Relaxed point defects in Cu2CdSnTe2Se2 (Fmm2)

Each is one defect in a periodic cell, named by the atoms that it adds and removes. Nearby atoms may have rearranged, and its site needn't be the most stable one. Unless it was free, the lattice is the bulk crystal's, which may come from another functional.

One interstitial H atom (Cd6Cu12HSe12Sn6Te12, charge +1), loosely relaxed in r2SCAN+rVV10:
49
Lattice="-4.2546 8.5413 5.9196 -4.2546 8.5413 -5.9196 -8.5093 -8.5413 0" pbc="T T T"
Cu -10.617 2.11 -5.896
Se -10.588 -0.03 -4.769
Se -6.335 4.247 -4.752
Se -10.713 4.242 -4.744
Se -6.44 8.511 -4.743
Cd -12.761 -0.001 -3.231
Sn -8.548 0.017 -3.154
Sn -12.779 4.29 -3.16
Cd -8.524 4.301 -3.218
Sn -4.281 4.274 -3.153
Sn -8.482 8.548 -3.134
Te -8.463 -2.109 -1.387
Te -12.79 2.137 -1.404
Te -4.207 2.138 -1.411
Te -8.369 2.151 -1.39
Te -12.737 6.418 -1.401
Te -8.509 6.417 -1.383
Te -4.24 6.41 -1.407
Te -8.485 10.693 -1.397
Cu -10.575 2.626 -0.367
Cu -10.614 -2.284 -0.059
Cu -6.334 -2.188 0.001
Cu -2.096 2.079 -0.001
Cu -14.856 6.389 -0.006
Cu -10.636 6.424 0.032
Cu -6.368 6.371 -0.02
Cu -6.391 10.649 0.048
Cu -10.604 10.669 0.003
Cu -10.614 14.918 0.021
Cu -6.268 2.12 0.084
H -10.78 0.935 0.497
Se -6.369 8.497 1.139
Se -10.587 -4.351 1.176
Se -6.26 -0.049 1.152
Se -10.613 4.338 1.245
Se -6.456 4.261 1.166
Se -10.745 8.551 1.169
Se -6.483 12.802 1.156
Se -10.685 -0.324 1.387
Cd -12.858 4.312 2.721
Cd -4.279 4.279 2.697
Cd -8.571 8.554 2.688
Cd -8.333 0.058 2.774
Sn -8.499 4.307 2.777
Sn -4.43 8.555 2.856
Te -12.727 2.176 4.535
Te -8.49 2.184 4.54
Te -8.466 6.434 4.523
Te -4.235 6.395 4.538

One interstitial H atom (Cd6Cu12HSe12Sn6Te12, charge -1), loosely relaxed in r2SCAN+rVV10:
49
Lattice="-4.2546 8.5413 5.9196 -4.2546 8.5413 -5.9196 -8.5093 -8.5413 0" pbc="T T T"
Se -10.686 -0.011 -4.787
Se -10.841 4.264 -4.782
Se -6.335 4.298 -4.779
Se -6.492 8.556 -4.743
Cd -8.593 4.411 -3.379
Sn -8.619 0.008 -3.193
Cd -4.321 8.577 -3.197
Sn -12.856 4.291 -3.133
Sn -4.315 4.329 -3.122
Sn -8.523 8.58 -3.124
Te -8.463 -2.253 -1.597
Te -8.403 2.266 -1.595
Te -4.288 2.19 -1.366
Te -8.548 6.411 -1.428
Te -8.534 10.735 -1.418
Te -12.799 2.15 -1.348
Te -12.823 6.396 -1.335
Te -4.272 6.466 -1.337
Cu -10.539 2.225 -0.218
Cu -10.56 -2.218 -0.114
Cu -6.535 -6.428 -0.049
Cu -6.455 -2.129 -0.007
Cu -2.169 -2.097 0.007
Cu -6.417 2.138 0.039
Cu -2.161 2.152 0.046
Cu -15.011 6.39 -0.022
Cu -10.663 6.405 0.023
Cu -6.43 6.437 0.019
Cu -6.443 10.625 0.048
Cu -10.643 10.692 0.006
H -8.724 0.026 0.07
Se -10.056 0.017 0.79
Se -10.597 4.238 1.116
Se -10.809 8.55 1.145
Se -6.315 -0.009 1.202
Se -6.524 4.28 1.173
Se -2.151 4.289 1.193
Se -6.555 8.524 1.232
Se -6.549 12.802 1.157
Sn -12.679 0.001 2.469
Cd -12.824 4.09 2.609
Cd -8.682 8.592 2.744
Sn -8.581 4.315 2.767
Cd -4.351 4.391 2.751
Cd -8.417 0.051 2.883
Te -12.891 2.046 4.458
Te -8.56 6.439 4.545
Te -4.359 6.534 4.488
Te -8.572 2.231 4.596

One interstitial H atom (Cd6Cu12HSe12Sn6Te12, atomic moments summing to 0.7 μB), loosely relaxed in r2SCAN+rVV10:
49
Lattice="-4.2546 8.5413 5.9196 -4.2546 8.5413 -5.9196 -8.5093 -8.5413 0" pbc="T T T"
Cu -10.632 2.112 -5.893
Cu -6.352 6.379 -5.861
Se -10.609 -0.031 -4.769
Se -10.724 4.248 -4.728
Se -6.324 4.237 -4.741
Se -6.446 8.506 -4.708
Sn -8.575 0 -3.158
Cd -8.526 4.291 -3.234
Cd -4.253 8.535 -3.207
Sn -12.797 4.285 -3.146
Sn -4.272 4.278 -3.135
Sn -8.478 8.553 -3.103
Te -8.405 -2.157 -1.452
Te -12.801 2.13 -1.372
Te -8.355 2.144 -1.411
Te -4.209 2.143 -1.385
Te -12.752 6.411 -1.38
Te -8.538 6.389 -1.401
Te -4.229 6.412 -1.369
Te -8.509 10.74 -1.429
Cu -10.557 2.623 -0.395
Cu -10.541 -2.315 -0.113
Cu -6.31 -2.194 0.005
Cu -14.905 6.393 -0.035
Cu -10.646 6.416 0.046
Cu -6.393 6.383 -0.03
Cu -10.609 10.666 -0.01
Cu -6.272 2.126 0.094
Cu -2.128 2.088 0.084
Cu -6.429 10.664 0.051
H -10.554 0.851 0.415
Se -6.585 8.504 1.106
Se -6.214 -0.049 1.15
Se -2.11 4.223 1.211
Se -10.615 4.311 1.24
Se -6.474 4.27 1.164
Se -10.786 8.551 1.165
Se -6.483 12.813 1.164
Se -10.422 -0.386 1.312
Cd -12.853 4.208 2.744
Cd -4.315 4.386 2.735
Cd -8.647 8.553 2.729
Sn -4.402 8.661 2.672
Cd -8.259 0.055 2.793
Sn -8.508 4.303 2.777
Te -8.504 2.186 4.549
Te -8.449 6.419 4.538
Te -4.279 6.518 4.515
Te -12.78 2.164 4.619
